Relaxed structures: BaAu2SnS4

In BaAu2SnS4, a fraction x of the S atoms was replaced by Se. Every composition used one cell of 8 atoms with 4 of these sites, and the atoms and the lattice relaxed.

BaAu2SnS4 (I222), relaxed in PBEsol:
{"group": "I222", "cell": {"a": 6.503, "b": 7.695, "c": 8.124}, "sites": [["Au", "4j", 0, 0.5, 0.1796], ["Ba", "2a", 0, 0, 0], ["S", "8k", 0.2129, 0.1784, 0.3205], ["Sn", "2c", 0, 0, 0.5]]}

BaAu2SnSeS3 (P1), relaxed in r2SCAN:
8
Lattice="-3.2697 4.0196 4.1178 3.3396 -4.0084 4.1627 3.288 4.0235 -4.1071" pbc="T T T"
S 1.953 2.612 -1.414
Ba 6.596 0.046 0.043
Sn 3.293 4.014 0.058
Au -0.018 4.037 1.478
S 1.888 5.383 1.493
Au 3.408 -0.045 2.677
Se 1.469 1.438 2.652
S 1.436 -1.337 5.623

BaAu2SnSe2S2 (C2), relaxed in HSE06:
{"group": "C2", "cell": {"a": 10.669, "b": 8.311, "c": 6.669, "beta": 128.49}, "sites": [["Au", "2b", 0, 0.3198, 0.5], ["Au", "2b", 0, 0.6833, 0.5], ["Ba", "2a", 0, 0.0054, 0], ["S", "4c", 0.1589, 0.3197, 0.3713], ["Se", "4c", 0.1768, 0.6791, 0.9664], ["Sn", "2a", 0, 0.4939, 0]]}

BaAu2SnSe2S2 (C2), relaxed in PBEsol:
{"group": "C2", "cell": {"a": 10.215, "b": 8.241, "c": 6.641, "beta": 129.69}, "sites": [["Au", "2b", 0, 0.3195, 0.5], ["Au", "2b", 0, 0.6741, 0.5], ["Ba", "2a", 0, 0.998, 0], ["S", "4c", 0.1728, 0.6811, 0.9548], ["Se", "4c", 0.1902, 0.3199, 0.3982], ["Sn", "2a", 0, 0.5065, 0]]}

BaAu2SnSe2S2 (C2), relaxed in r2SCAN:
{"group": "C2", "cell": {"a": 10.518, "b": 8.334, "c": 6.686, "beta": 129.13}, "sites": [["Au", "2b", 0, 0.3193, 0.5], ["Au", "2b", 0, 0.6761, 0.5], ["Ba", "2a", 0, 0.9968, 0], ["S", "4c", 0.1646, 0.6788, 0.9489], ["Se", "4c", 0.1819, 0.322, 0.3916], ["Sn", "2a", 0, 0.5062, 0]]}

BaAu2SnSe3S (P1), relaxed in HSE06:
8
Lattice="-3.3965 4.1792 4.1611 3.383 -4.2379 4.209 3.367 4.2142 -4.2194" pbc="T T T"
Se 1.919 2.731 -1.547
Ba 6.671 0.038 -0.039
Sn 3.344 4.184 -0.008
Au 0.052 4.205 1.477
S 1.961 5.534 1.454
Au 3.355 -0.035 2.662
Se 1.41 1.437 2.691
Se 1.458 -1.467 5.718

BaAu2SnSe3S (P1), relaxed in PBEsol:
8
Lattice="-3.3791 3.943 4.206 3.3176 -3.8906 4.1066 3.4099 3.9159 -4.1555" pbc="T T T"
Se 1.937 2.433 -1.483
Sn 3.339 3.957 0.03
Au 0.068 4.016 1.467
S 1.967 5.358 1.489
Se 1.374 1.495 2.638
Au 3.303 0.008 2.659
Ba 3.33 3.929 4.151
Se 1.454 -1.381 5.677

BaAu2SnSe3S (P1), relaxed in r2SCAN:
8
Lattice="-3.407 4.0898 4.2227 3.358 -4.0851 4.1799 3.4146 4.0917 -4.2189" pbc="T T T"
Se 1.939 2.613 -1.51
Sn 3.359 4.107 0.01
Au 0.062 4.139 1.477
S 1.966 5.481 1.464
Au 3.34 -0.009 2.686
Se 1.398 1.47 2.697
Ba 3.329 4.093 4.169
Se 1.458 -1.413 5.723

BaAu2SnSe4 (I222), relaxed in HSE06:
{"group": "I222", "cell": {"a": 6.829, "b": 8.364, "c": 8.459}, "sites": [["Au", "4j", 0, 0.5, 0.1786], ["Ba", "2a", 0, 0, 0], ["Se", "8k", 0.2125, 0.1739, 0.3206], ["Sn", "2c", 0, 0, 0.5]]}

BaAu2SnSe4 (I222), relaxed in PBEsol:
{"group": "I222", "cell": {"a": 6.799, "b": 7.898, "c": 8.376}, "sites": [["Au", "4j", 0, 0.5, 0.174], ["Ba", "2a", 0, 0, 0], ["Se", "8k", 0.2134, 0.1871, 0.3185], ["Sn", "2c", 0, 0, 0.5]]}
